Relaxed point defects in CuSCa2AlO3 (P4/nmm)

Each is one defect in a periodic cell, named by the atoms that it adds and removes. Nearby atoms may have rearranged, and its site needn't be the most stable one. Unless it was free, the lattice is the bulk crystal's, which may come from another functional.

Ca in place of one S atom (Al16Ca33Cu16O48S15, charge -1, atomic moments summing to 0.4 μB), loosely relaxed in r2SCAN:
128
Lattice="7.3698 7.3698 0 -7.3698 7.3698 0 0 0 15.0534" pbc="T T T"
Cu 2.768 4.568 0.036
Cu 0.81 6.243 0.005
Cu -6.719 6.984 0.026
Cu -0.961 8.234 0.024
Cu 2.704 8.238 0.024
Cu -2.761 10.158 0.012
Cu 4.479 10.204 0.024
Cu -0.821 12.089 0.011
Cu -0.694 3.803 0.519
Cu -0.995 1.32 0.576
S -2.753 4.654 1.517
S -2.978 8.344 1.466
S 0.854 8.285 1.515
S -2.69 12.042 1.507
S 0.944 12.003 1.504
S 4.46 8.25 1.635
Ca 1.444 1.866 1.697
S 1.086 4.673 1.692
Ca -4.618 6.412 2.878
Ca -0.936 6.427 2.877
Ca 6.476 6.518 2.914
Ca 2.714 10.146 2.901
Ca -0.872 10.174 2.883
Ca 2.774 6.484 2.95
Ca -1.115 2.781 3.054
Ca -4.25 10.433 3.118
O 0.98 2.793 4.143
O -4.56 8.386 4.25
O -0.939 8.276 4.337
O -2.786 6.45 4.402
O 2.723 8.285 4.434
O 0.897 10.139 4.42
O -0.878 12.044 4.388
O 2.739 11.989 4.397
O -0.957 4.596 4.459
O 0.896 6.431 4.46
O -6.413 6.493 4.48
O 4.635 6.494 4.454
O 4.513 10.144 4.49
O -2.643 10.195 4.547
O -0.944 0.992 4.575
O 2.832 4.669 4.583
Al 0.943 0.971 4.683
Al 0.912 4.597 4.712
Al -2.749 8.287 4.718
Al 0.888 8.285 4.727
Al 0.927 11.999 4.746
Al -2.808 4.624 4.765
Al 4.567 8.305 4.801
Al -2.664 12.067 4.84
Ca -0.936 2.785 6.339
Ca -0.941 6.445 6.276
Ca -4.6 6.468 6.297
Ca 2.755 6.479 6.313
Ca -4.587 10.138 6.338
Ca -0.882 10.145 6.321
Ca 2.715 10.125 6.301
Ca -0.887 13.846 6.295
O 1.044 1.057 6.48
O 0.886 4.461 6.502
O -2.801 4.641 6.548
O -2.796 8.252 6.501
O 0.858 8.303 6.512
O 0.922 11.96 6.53
O 4.502 8.29 6.579
O -2.626 12.053 6.597
O -4.632 6.448 8.526
O 2.681 6.394 8.537
O -0.878 6.498 8.507
O -4.473 10.144 8.544
O 2.644 10.089 8.531
O -0.863 13.785 8.513
O -0.944 2.715 8.556
O -0.923 10.079 8.565
Ca 0.908 0.916 8.782
Ca -2.765 4.56 8.815
Ca 0.904 4.564 8.796
Ca -2.754 8.273 8.784
Ca 0.898 8.267 8.783
Ca 4.616 8.291 8.827
Ca -2.747 11.951 8.824
Ca 0.928 11.966 8.795
Al -4.601 6.419 10.319
Al -0.912 6.436 10.298
Al 2.74 6.414 10.321
Al -4.578 10.113 10.333
Al 2.727 10.096 10.318
Al -0.918 13.777 10.303
Al -0.925 2.729 10.404
Al -0.918 10.101 10.356
O 0.963 2.73 10.53
O -0.924 4.611 10.521
O 4.553 10.092 10.545
O -2.753 6.425 10.587
O 4.593 6.412 10.592
O 6.443 8.22 10.55
O -4.584 8.264 10.636
O -0.926 11.946 10.625
O 2.756 11.942 10.607
O 0.927 13.765 10.623
O 2.768 4.583 10.677
O 0.911 6.419 10.681
O 2.739 8.249 10.654
O -0.918 8.262 10.668
O -2.748 10.107 10.71
O 0.908 10.102 10.719
Ca -6.462 8.201 12.048
Ca -2.754 4.577 12.101
Ca 0.899 4.578 12.138
Ca 4.591 8.239 12.132
Ca -2.741 8.241 12.153
Ca 0.909 8.242 12.193
Ca 0.911 11.948 12.167
Ca -2.76 11.964 12.173
S -0.985 2.737 12.924
S -4.541 6.308 13.362
S -0.945 13.751 13.443
S 2.761 2.785 13.547
S -0.92 6.401 13.569
S 2.765 6.418 13.601
S -0.942 10.111 13.59
S 2.775 10.094 13.56
Cu 0.697 2.252 14.348
Cu -4.613 8.101 14.682
Cu -4.696 4.714 15.028
Cu -2.723 6.366 15.006
Cu 4.752 6.605 15.018
Cu 0.924 10.139 15.03

Ca in place of one S atom (Al16Ca33Cu16O48S15, charge -3, atomic moments summing to 0.4 μB), relaxed in r2SCAN:
128
Lattice="7.3698 7.3698 0 -7.3698 7.3698 0 0 0 15.0534" pbc="T T T"
Cu -4.719 4.758 0.026
Cu -0.852 8.18 0.035
Cu 2.691 8.174 0.032
Cu -0.788 12.129 0.027
Cu -4.494 8.649 0.17
Cu -2.595 10.206 0.203
Cu 4.424 10.198 0.166
Cu -1.033 1.286 0.27
Cu 2.552 3.777 0.309
Cu -0.731 3.805 0.385
S -2.829 4.703 1.567
S 4.72 4.723 1.592
S 4.513 8.239 1.644
S 0.926 8.309 1.561
S 0.934 12.008 1.56
S -2.653 8.233 1.661
Ca 0.968 1.939 1.829
S 0.944 4.739 1.765
Ca -0.923 6.441 2.916
Ca 2.786 6.448 2.919
Ca -4.63 6.483 2.908
Ca -0.844 10.161 2.905
Ca 2.702 10.158 2.904
Ca -0.877 13.86 2.917
Ca -1.249 2.872 3.014
Ca -4.242 10.28 2.99
O 0.927 2.772 4.116
O -4.637 4.648 4.419
O -0.892 8.265 4.432
O 2.741 8.267 4.42
O -4.55 8.372 4.413
O 0.926 10.135 4.442
O -0.876 12.024 4.435
O -0.972 0.995 4.478
O -0.97 4.595 4.49
O 2.824 4.599 4.497
O 0.926 6.418 4.499
O -2.774 6.459 4.472
O 4.625 6.464 4.477
O -2.628 10.162 4.502
O 4.484 10.156 4.504
O -6.438 6.475 4.579
Al 0.927 0.96 4.679
Al 0.927 4.571 4.681
Al 0.925 8.277 4.746
Al -2.824 4.641 4.788
Al -2.72 8.292 4.752
Al 4.563 8.292 4.773
Al -2.692 12.015 4.793
Al 0.929 11.989 4.776
Ca -0.94 2.77 6.314
Ca -0.922 6.449 6.275
Ca -4.596 6.472 6.278
Ca 2.764 6.45 6.281
Ca 6.448 6.463 6.276
Ca -4.575 10.131 6.313
Ca -0.872 10.13 6.315
Ca 2.719 10.124 6.321
O 0.946 1.094 6.484
O 0.923 4.447 6.483
O -2.735 8.286 6.539
O 0.925 8.31 6.529
O -2.822 4.631 6.563
O 4.544 8.287 6.554
O 0.932 11.901 6.552
O -2.699 12.001 6.567
O -1.059 2.754 8.524
O -4.641 6.361 8.497
O -0.877 6.522 8.501
O 2.704 6.511 8.504
O -4.469 10.128 8.528
O -0.882 13.728 8.493
O -0.831 10.096 8.561
O 2.656 10.1 8.562
Ca 0.92 0.932 8.768
Ca -2.773 4.557 8.814
Ca 0.92 4.56 8.776
Ca -2.763 8.313 8.804
Ca 0.916 8.275 8.782
Ca 4.596 8.314 8.809
Ca -2.765 11.925 8.817
Ca 0.922 11.958 8.79
Al -4.608 6.407 10.284
Al 2.748 6.448 10.29
Al -0.917 6.452 10.287
Al -0.926 13.774 10.281
Al -0.947 2.744 10.371
O 0.915 2.743 10.361
Al -4.593 10.117 10.375
Al -0.895 10.109 10.351
Al 2.727 10.11 10.351
O -0.934 4.635 10.502
O 2.763 4.634 10.515
O -4.6 8.224 10.494
O 6.433 8.22 10.488
O -2.761 6.431 10.603
O 4.595 6.426 10.594
O -2.713 10.11 10.592
O 4.543 10.109 10.575
O -0.92 11.95 10.646
O 0.919 13.758 10.614
O 0.915 6.448 10.656
O -0.91 8.27 10.682
O 2.742 8.267 10.678
O 2.754 11.952 10.652
O 0.916 10.113 10.767
Ca -6.457 8.235 11.987
Ca -2.768 4.601 12.148
Ca 0.908 4.587 12.06
Ca 4.595 8.249 12.138
Ca -2.765 8.259 12.144
Ca 0.916 8.239 12.217
Ca -2.771 11.966 12.153
Ca 0.916 11.976 12.199
S -0.935 2.738 12.852
S 2.735 2.743 12.871
S -4.594 6.43 13.491
S -0.938 13.788 13.473
S -0.932 6.382 13.598
S 2.769 6.378 13.603
S -0.962 10.112 13.623
S 2.795 10.111 13.609
Cu 0.865 2.347 14.286
Cu 0.908 5.958 14.908
Cu -6.464 7.161 14.919
Cu -2.836 6.531 15.023
Cu 4.682 6.511 15.019
Cu 0.924 10.138 15.049

Ca in place of one S atom (Al16Ca33Cu16O48S15, charge -5, atomic moments summing to 0.6 μB), relaxed in r2SCAN:
128
Lattice="7.3698 7.3698 0 -7.3698 7.3698 0 0 0 15.0534" pbc="T T T"
Cu -1.627 5.556 0.033
Cu -0.064 3.761 0.229
Cu -4.491 7.572 0.165
Cu -3.576 9.913 0.268
Cu -0.835 1.372 0.382
Cu -6.732 6.784 0.374
Cu 2.246 4.348 0.511
S 4.558 4.688 1.391
S 0.869 8.21 1.497
S 0.864 11.911 1.489
S -2.926 4.667 1.61
S -2.675 8.256 1.606
S 4.43 8.269 1.599
Ca 1.197 1.533 2.073
S 0.91 4.314 2.49
Ca 6.35 6.432 2.835
Ca -0.907 10.12 2.826
Ca 2.667 10.104 2.834
Ca -1.296 2.88 2.856
Ca -4.621 6.363 2.871
Ca -0.908 6.4 2.906
Ca 2.708 6.439 2.909
Ca -4.219 10.404 3.004
O -4.713 8.403 4.147
O -0.873 1.025 4.26
O -6.475 6.484 4.323
O 0.871 10.126 4.383
O -0.926 11.997 4.36
O 2.697 11.961 4.402
O -2.873 6.466 4.468
O 0.905 6.491 4.464
O 4.648 6.49 4.479
O -0.963 8.259 4.453
O 2.741 8.288 4.457
O 4.492 10.15 4.457
O -2.674 10.158 4.532
O -1.035 4.624 4.622
O 2.867 4.651 4.648
Al -2.803 8.287 4.708
Al 0.888 8.298 4.726
Al 4.596 8.31 4.717
Al 0.882 12.003 4.674
Al -2.858 4.634 4.786
Al 0.903 4.583 4.788
Al -2.689 12.046 4.842
Al 0.896 0.931 4.886
O 0.923 2.743 5.044
Ca -1.054 2.835 6.302
Ca -4.647 6.396 6.339
Ca -0.879 6.466 6.269
Ca 2.684 6.497 6.286
Ca 2.7 10.148 6.26
Ca -4.505 10.211 6.333
Ca -0.882 10.159 6.274
Ca -0.908 13.799 6.344
O -2.952 8.303 6.495
O 4.705 8.341 6.503
O 0.897 8.359 6.516
O 0.874 11.979 6.471
O -2.938 4.574 6.567
O 0.914 4.888 6.594
O -6.445 7.945 6.608
O -2.597 11.979 6.603
O -0.922 2.781 8.521
O 2.756 2.836 8.531
O -4.624 6.321 8.53
O -0.949 6.578 8.488
O 2.834 6.58 8.517
O -0.813 10.149 8.506
O 2.643 10.118 8.496
O -0.972 13.743 8.54
Ca 0.913 0.958 8.834
Ca -2.779 4.632 8.816
Ca 0.921 4.59 8.832
Ca 4.601 4.633 8.846
Ca -2.797 8.294 8.789
Ca 0.907 8.32 8.779
Ca 4.63 8.305 8.79
Ca 0.915 11.99 8.775
Al -4.618 6.43 10.331
Al 6.44 6.439 10.326
Al -0.915 6.496 10.289
Al 2.764 6.497 10.314
Al 2.738 10.142 10.284
Al -0.905 10.15 10.299
Al -0.932 2.784 10.377
Al 2.764 2.79 10.385
O -4.619 8.268 10.448
O 0.913 2.782 10.508
O -0.925 4.668 10.501
O 2.772 4.677 10.542
O -2.76 6.471 10.516
O 6.443 8.268 10.514
O -2.728 10.148 10.487
O 4.563 10.144 10.483
O 0.926 6.494 10.574
O 4.606 6.473 10.646
O -0.905 8.332 10.597
O 2.755 8.33 10.644
O -0.93 11.973 10.649
O 2.755 11.955 10.613
O 0.901 13.794 10.585
O 0.921 10.157 10.677
Ca -2.749 4.642 12.074
Ca -6.456 8.266 12.103
Ca -2.771 8.31 12.073
Ca 4.595 8.312 12.139
Ca 0.925 4.623 12.196
Ca 4.609 4.648 12.177
Ca 0.934 8.329 12.173
Ca 0.92 11.981 12.192
S -0.973 2.76 12.942
S -4.534 10.128 12.889
S -4.543 6.437 13.176
S -0.982 6.602 13.235
S 2.784 6.542 13.453
S -0.895 13.826 13.463
S -0.948 10.133 13.569
S 2.815 10.205 13.661
Cu 1.524 2.168 14.653
Cu -2.467 3.129 14.837
Cu 0.81 6.094 14.796
Cu -4.523 4.988 14.968
Cu 4.729 6.643 14.976
Cu -1.038 8.166 15.012
Cu 2.704 8.249 15.029
Cu 0.883 10.086 15.022
Cu -0.939 12.021 15.011

Ca in place of one Cu atom (Al16Ca33Cu15O48S16, charge +1), loosely relaxed in r2SCAN:
128
Lattice="7.3698 7.3698 0 -7.3698 7.3698 0 0 0 15.0534" pbc="T T T"
Cu 0.798 2.881 0.011
Cu -4.599 4.63 0.034
Cu -0.92 4.608 0.021
Cu 2.756 4.573 0.04
Cu 2.761 8.293 0.019
Cu -0.925 11.973 0.023
S -2.767 4.604 1.521
S 0.923 4.622 1.525
S 4.603 4.612 1.521
S 0.912 8.293 1.493
S 4.612 8.293 1.49
S 0.928 11.971 1.519
S 0.801 0.925 1.598
S -2.641 8.296 1.598
Ca -0.944 2.769 2.927
Ca -0.901 6.446 2.926
Ca 6.426 6.444 2.925
Ca 2.764 6.459 2.901
Ca -0.899 10.138 2.924
Ca 2.763 10.123 2.9
Ca 2.763 2.795 2.959
Ca -4.606 6.418 2.96
O 0.919 2.766 4.402
O -0.922 4.607 4.407
O 2.764 4.61 4.403
O -2.762 6.447 4.402
O 0.926 6.448 4.398
O 4.601 6.448 4.398
O -4.606 8.291 4.38
O -0.915 8.292 4.422
O 2.764 8.292 4.386
O 6.442 8.291 4.423
O -2.761 10.135 4.402
O 0.927 10.134 4.397
O 4.6 10.134 4.399
O -0.921 11.976 4.406
O 2.764 11.972 4.402
O 0.919 13.816 4.401
Al 0.917 0.921 4.727
Al -2.763 4.604 4.739
Al 0.92 4.609 4.738
Al 4.607 4.609 4.738
Al -2.76 8.291 4.728
Al 0.926 8.291 4.732
Al 4.601 8.291 4.733
Al 0.92 11.973 4.738
Ca -0.922 2.767 6.278
Ca -0.919 6.445 6.279
Ca 6.445 6.445 6.279
Ca -4.606 6.455 6.288
Ca 2.764 6.457 6.28
Ca -4.608 10.127 6.288
Ca -0.918 10.137 6.279
Ca 2.763 10.125 6.281
O -2.772 4.607 6.523
O 0.928 4.607 6.522
O 4.599 4.605 6.522
O -6.44 8.29 6.513
O -2.773 8.291 6.515
O 0.931 8.292 6.517
O 4.595 8.291 6.518
O 0.929 11.976 6.522
O -0.92 2.755 8.531
O -4.606 6.462 8.539
O -0.922 6.454 8.532
O 2.764 6.456 8.535
O 6.45 6.453 8.532
O -4.607 10.12 8.54
O -0.92 10.126 8.532
O 2.764 10.122 8.535
Ca -2.761 4.604 8.774
Ca 0.918 4.607 8.773
Ca 4.609 4.608 8.773
Ca -6.442 8.291 8.762
Ca -2.77 8.29 8.764
Ca 0.93 8.29 8.771
Ca 4.597 8.288 8.771
Ca 0.92 11.972 8.773
Al -0.923 2.763 10.315
Al 2.764 2.765 10.326
Al -4.605 6.444 10.325
Al -0.918 6.446 10.316
Al 6.446 6.446 10.316
Al 2.764 6.451 10.32
Al -0.918 10.133 10.316
Al 2.764 10.127 10.319
O -0.921 4.605 10.647
O 2.764 4.61 10.632
O -0.917 8.29 10.649
O 6.446 8.29 10.649
O -0.921 11.974 10.647
O 2.764 11.968 10.631
O 0.92 2.763 10.653
O -2.761 6.445 10.652
O 0.921 6.451 10.655
O 4.607 6.451 10.655
O -4.606 8.289 10.679
O 2.764 8.289 10.666
O -2.761 10.134 10.651
O 0.921 10.127 10.653
O 4.607 10.127 10.653
O 0.92 13.815 10.651
Ca 0.889 0.92 12.094
Ca -2.757 4.581 12.126
Ca 0.916 4.626 12.128
Ca 4.611 4.625 12.127
Ca -2.73 8.291 12.094
Ca 0.916 11.95 12.126
Ca 0.931 8.29 12.151
Ca 4.597 8.29 12.152
S -0.923 2.766 13.532
S 2.762 2.883 13.465
S -4.607 6.323 13.456
S -0.916 6.447 13.526
S 6.442 6.447 13.526
S -0.912 10.135 13.53
S 2.764 6.449 13.557
S 2.763 10.13 13.552
Cu -0.891 0.916 15.03
Cu -2.65 6.325 15.028
Cu 4.603 6.447 15.035
Cu 0.92 6.459 15.031
Ca -4.608 8.283 15.041
Cu -0.956 8.286 15.028
Cu 0.926 10.128 15.035
Cu 4.602 10.135 15.03
Cu -2.654 10.257 15.03
Cu 0.804 13.684 15.023

Ca in place of one Al atom (Al15Ca33Cu16O48S16, charge -1), loosely relaxed in r2SCAN:
128
Lattice="7.3698 7.3698 0 -7.3698 7.3698 0 0 0 15.0534" pbc="T T T"
Cu -4.602 8.291 0.03
Cu 6.445 8.285 0.033
S 0.924 4.642 1.441
S -2.722 8.29 1.448
S 4.565 8.289 1.447
S 0.922 11.941 1.444
S -2.764 4.607 1.476
S -6.448 8.287 1.473
S 0.923 8.293 1.487
S -2.761 11.976 1.476
Ca -0.971 2.811 2.89
Ca -4.559 6.401 2.895
Ca -0.929 6.439 2.892
Ca 2.775 6.436 2.893
Ca -0.928 10.14 2.891
Ca 2.773 10.142 2.892
Ca -4.555 10.181 2.892
Ca -0.966 13.769 2.894
O 0.92 3.015 4.172
O -4.357 8.293 4.192
O 6.198 8.289 4.179
O 0.923 13.57 4.199
O -2.727 6.421 4.448
O 0.924 6.468 4.362
O -0.898 8.287 4.362
O 2.744 8.29 4.361
O 0.922 10.109 4.36
O -0.945 11.936 4.449
Ca 0.919 0.925 4.509
O -0.947 4.645 4.453
O 2.792 4.64 4.457
O 4.569 6.42 4.451
O -2.72 10.157 4.453
O 4.568 10.158 4.456
O 2.79 11.935 4.45
Al 0.922 4.678 4.726
Al -2.688 8.289 4.727
Al 0.923 8.289 4.718
Al 4.533 8.289 4.727
Al 0.922 11.899 4.729
Al -2.763 4.605 4.781
Al -2.762 11.973 4.781
Ca -0.908 2.756 6.286
Ca 2.753 2.753 6.284
Ca -0.94 6.429 6.293
Ca 2.784 6.429 6.292
Ca 6.451 6.449 6.281
Ca -4.607 6.452 6.278
Ca -0.933 10.148 6.295
Ca 2.779 10.147 6.294
O 0.92 4.629 6.527
O -2.732 8.289 6.528
O 0.924 8.286 6.509
O 4.582 8.287 6.528
O 0.924 11.941 6.529
O -2.769 4.609 6.572
O -2.754 11.976 6.572
O 0.919 0.946 6.674
O -0.944 2.787 8.561
O -4.588 6.432 8.557
O -0.915 6.451 8.564
O 2.76 6.451 8.563
O -0.913 10.125 8.564
O 2.76 10.123 8.564
O -4.583 10.154 8.56
O -0.937 13.798 8.558
Ca -2.763 4.603 8.808
Ca 0.922 4.611 8.79
Ca -6.447 8.288 8.844
Ca -2.759 8.293 8.79
Ca 0.923 8.287 8.781
Ca 4.602 8.292 8.791
Ca -2.762 11.971 8.807
Ca 0.922 11.972 8.79
Al -0.925 2.767 10.35
Al -4.602 6.444 10.347
Al -4.6 10.136 10.349
Al -0.923 13.813 10.348
Al -0.917 6.449 10.356
Al 2.763 6.449 10.355
Al -0.918 10.129 10.355
Al 2.763 10.129 10.355
O -0.922 0.92 10.667
O -2.765 2.764 10.68
O 0.922 2.764 10.665
O -4.605 4.603 10.672
O -0.921 4.607 10.679
O 2.766 4.606 10.677
O -6.447 6.446 10.67
O -2.762 6.447 10.672
O 0.923 6.445 10.672
O 4.607 6.446 10.672
O -4.603 8.29 10.669
O -0.921 8.289 10.673
O 2.767 8.288 10.673
O -2.76 10.133 10.678
O 0.923 10.133 10.672
O -0.92 11.973 10.675
Ca -2.763 4.607 12.175
Ca 0.922 4.602 12.173
Ca -6.447 8.29 12.176
Ca -2.764 8.289 12.172
Ca 0.923 8.29 12.168
Ca 4.609 8.289 12.172
Ca -2.762 11.975 12.175
Ca 0.922 11.976 12.172
S -0.921 2.757 13.533
S -0.918 6.449 13.513
S 2.763 6.449 13.513
S -4.607 6.451 13.53
S 6.449 6.451 13.527
S -4.606 10.127 13.53
S -0.92 10.132 13.514
S 2.763 10.133 13.511
Cu 0.924 2.761 15.05
Cu -4.6 4.602 15.031
Cu -0.926 4.609 15.03
Cu 2.772 4.605 15.03
Cu -2.758 6.446 15.012
Cu 4.605 6.445 15.011
Cu 0.921 6.46 15.018
Cu -0.904 8.291 15.038
Cu 2.751 8.292 15.035
Cu -2.761 10.137 15.013
Cu 0.924 10.125 15.017
Cu 4.598 10.136 15.012
Cu -0.925 11.976 15.03
Cu 0.918 13.819 15.043

Cu in place of one O atom (Al16Ca32Cu17O47S16, charge +1), loosely relaxed in r2SCAN:
128
Lattice="7.3698 7.3698 0 -7.3698 7.3698 0 0 0 15.0534" pbc="T T T"
Cu -0.919 0.918 0.038
Cu 0.924 2.768 0.02
Cu -0.923 4.615 0.006
Cu 2.77 4.612 0.01
Cu -4.607 8.292 0.038
Cu -0.913 8.288 0.016
Cu 2.759 8.292 0.014
Cu -0.921 11.97 0.007
Cu 2.764 11.963 0.011
Cu 0.917 13.814 0.018
S -2.763 4.606 1.501
S 0.922 4.62 1.499
S 4.609 4.608 1.501
S -2.753 8.292 1.498
S 0.923 8.291 1.511
S 4.598 8.291 1.498
S 0.921 11.962 1.501
S 0.922 0.921 1.559
Ca -0.956 2.8 2.841
Ca 2.799 2.799 2.842
Ca -4.572 6.416 2.842
Ca 6.415 6.415 2.842
Ca -0.914 6.455 2.875
Ca 2.759 6.455 2.875
Ca -0.914 10.127 2.875
Ca 2.759 10.127 2.875
O 0.919 2.769 4.293
O -4.602 8.294 4.299
O 6.444 8.291 4.296
O 0.923 13.815 4.301
Al 0.921 0.922 4.36
O -2.763 2.768 4.386
O -4.603 4.605 4.383
O -0.926 4.609 4.388
O 2.769 4.605 4.387
O -2.766 6.446 4.384
O 0.923 6.446 4.381
O 4.606 6.445 4.385
O -0.923 8.289 4.381
O 2.766 8.292 4.382
O -2.761 10.138 4.385
O 0.921 10.135 4.381
O -0.924 11.977 4.384
Al -2.766 4.608 4.68
Al 0.922 4.598 4.689
Al 4.609 4.607 4.68
Al -2.771 8.291 4.689
Al 0.922 8.29 4.694
Al 4.615 8.291 4.689
Al 0.922 11.984 4.689
Ca -1.046 2.887 6.266
Ca -4.495 6.334 6.264
Ca -0.902 6.47 6.26
Ca 2.747 6.467 6.26
Ca -0.899 10.112 6.26
Ca 2.742 10.115 6.26
Ca -4.482 10.254 6.264
Ca -1.035 13.703 6.266
O -2.766 4.609 6.492
O 0.92 4.593 6.485
O -2.777 8.293 6.485
O 0.924 8.29 6.496
O 4.62 8.291 6.485
O -2.758 11.975 6.492
O 0.921 11.989 6.485
Cu 0.916 0.948 6.711
O -0.936 6.434 8.535
O 2.781 6.434 8.535
O -0.932 10.146 8.536
O 2.775 10.146 8.535
O -0.945 2.788 8.563
O -4.585 6.427 8.565
O -4.58 10.155 8.563
O -0.942 13.795 8.566
Ca -2.764 4.607 8.799
Ca 0.921 4.581 8.763
Ca -2.784 8.29 8.764
Ca 0.923 8.29 8.786
Ca 4.628 8.29 8.764
Ca -2.761 11.976 8.799
Ca 0.922 11.994 8.765
Ca -6.446 8.282 9.182
Al -0.919 6.448 10.331
Al 2.764 6.448 10.33
Al -0.919 10.13 10.332
Al 2.763 10.13 10.331
Al -0.943 2.785 10.366
Al -4.582 6.424 10.368
Al -4.583 10.154 10.366
Al -0.943 13.793 10.369
O 0.923 6.448 10.648
O -0.919 8.289 10.65
O 2.764 8.29 10.65
O -0.914 0.92 10.688
O 0.922 2.756 10.685
O -0.921 4.61 10.685
O 2.766 4.61 10.684
O -2.757 6.446 10.684
O 4.602 6.446 10.684
O -6.448 6.453 10.691
O -4.611 8.289 10.69
O -2.757 10.132 10.684
O 0.922 10.131 10.65
O 4.602 10.133 10.683
O -0.921 11.969 10.685
O 2.766 11.969 10.684
Ca -2.762 4.604 12.189
Ca 0.922 4.619 12.172
Ca -2.748 8.29 12.173
Ca 0.922 8.289 12.157
Ca 4.593 8.29 12.172
Ca -2.763 11.974 12.189
Ca 0.923 11.959 12.174
Ca -6.448 8.29 12.284
S -0.919 6.451 13.549
S 2.762 10.129 13.548
S -0.914 2.759 13.571
S 2.757 2.759 13.569
S -4.613 6.45 13.572
S 2.763 6.451 13.551
S -0.917 10.129 13.552
S -0.914 13.821 13.567
Cu -2.757 6.448 15.032
Cu 4.605 6.449 15.031
Cu 0.921 6.457 15.033
Cu -2.76 10.136 15.029
Cu 0.924 10.126 15.036
Cu 4.598 10.134 15.029

Cu in place of one O atom (Al16Ca32Cu17O47S16, charge +3), loosely relaxed in r2SCAN:
128
Lattice="7.3698 7.3698 0 -7.3698 7.3698 0 0 0 15.0534" pbc="T T T"
Cu 1.003 2.661 0.026
Cu -0.923 4.608 0.022
Cu -2.838 6.549 0.025
Cu -6.374 6.552 0.025
Cu 2.762 8.293 0.042
Cu -2.844 10.035 0.029
Cu -0.923 11.977 0.022
Cu 2.766 4.651 0.107
Cu 2.761 11.932 0.108
Cu -4.611 8.298 1.214
S -2.744 4.604 1.532
S 0.902 4.606 1.531
S 0.918 8.292 1.528
S 4.607 8.292 1.527
S -2.744 11.977 1.534
S 0.899 11.972 1.532
S 0.712 0.919 1.617
S -2.559 8.288 1.618
Ca -0.988 2.78 2.909
Ca 2.764 3.006 2.871
Ca -4.607 6.209 2.867
Ca -0.853 6.43 2.909
Ca 6.38 6.429 2.91
Ca 2.764 6.476 2.911
Ca -0.854 10.15 2.909
Ca 2.763 10.106 2.912
O 1.046 2.639 4.374
O -0.923 4.606 4.41
O -6.323 6.574 4.375
O -2.891 6.575 4.376
O 2.763 8.29 4.388
O -2.889 10.008 4.376
O -0.92 11.976 4.41
O 2.764 4.608 4.46
O 0.94 6.431 4.456
O 4.588 6.433 4.456
O -0.823 8.29 4.468
O 6.35 8.29 4.476
O 0.939 10.148 4.457
O 4.588 10.148 4.456
O 2.764 11.972 4.453
Al 0.682 0.921 4.806
Al -2.777 4.617 4.755
Al 0.932 4.595 4.757
Al 4.595 4.595 4.756
Al -2.524 8.291 4.806
Al 0.972 8.29 4.779
Al 4.554 8.29 4.78
Al 0.934 11.987 4.755
Ca 2.763 6.47 6.338
Ca 2.763 10.114 6.337
Ca -1.026 2.838 6.364
Ca 2.765 2.79 6.382
Ca -4.607 6.418 6.382
Ca -0.817 6.374 6.366
Ca 6.344 6.372 6.365
Ca -0.816 10.206 6.365
O 0.871 4.535 6.535
O -2.716 4.676 6.534
O -6.284 8.29 6.505
O -2.919 8.289 6.507
O -2.712 11.907 6.534
O 0.873 12.047 6.534
O 0.994 8.29 6.562
O 4.527 8.291 6.564
O -0.943 2.742 8.563
O 2.765 2.763 8.592
O -4.603 6.446 8.592
O 2.764 6.391 8.576
O -0.899 6.466 8.565
O 6.429 6.467 8.564
O -0.895 10.113 8.564
O 2.763 10.186 8.575
Ca -2.784 4.622 8.836
Ca 0.944 4.586 8.837
Ca 4.585 4.586 8.837
Ca -6.443 8.289 8.802
Ca -2.766 8.29 8.803
Ca 0.934 8.291 8.838
Ca 4.595 8.289 8.838
Ca 0.945 11.991 8.836
Al -0.937 2.765 10.348
Al 6.434 6.444 10.349
Al -0.904 10.135 10.349
Al -0.904 6.444 10.35
Al 2.764 6.435 10.367
Al -4.605 6.452 10.382
Al -4.605 10.127 10.381
Al 2.764 10.144 10.367
O -2.769 2.768 10.697
O 0.908 2.757 10.67
O -4.605 4.616 10.704
O -0.921 4.604 10.661
O 2.764 4.592 10.707
O 0.928 6.441 10.697
O 4.601 6.441 10.696
O -2.749 6.451 10.671
O -4.605 8.29 10.717
O -0.887 8.29 10.669
O 2.764 8.289 10.663
O 6.417 8.289 10.67
O -2.748 10.128 10.671
O 0.928 10.138 10.699
O -0.92 11.974 10.661
O 0.908 13.822 10.671
Ca 0.827 0.92 12.089
Ca -2.667 8.29 12.09
Ca -2.74 4.582 12.174
Ca 0.898 4.629 12.174
Ca 4.629 4.628 12.174
Ca 0.939 8.29 12.19
Ca 4.588 8.29 12.19
Ca 0.9 11.952 12.174
S 2.765 2.952 13.532
S -4.608 6.265 13.537
S -0.894 2.775 13.59
S -0.948 6.439 13.588
S 2.764 6.455 13.588
S -0.95 10.144 13.591
S 2.764 10.127 13.584
S -0.895 13.806 13.587
Cu -4.606 8.289 14.046
Cu 0.918 6.457 15.04
Cu 4.608 6.451 15.044
Cu -0.88 8.295 14.99
Cu 6.406 8.29 14.984
Cu 0.924 10.128 15.041
Cu 4.602 10.132 15.039
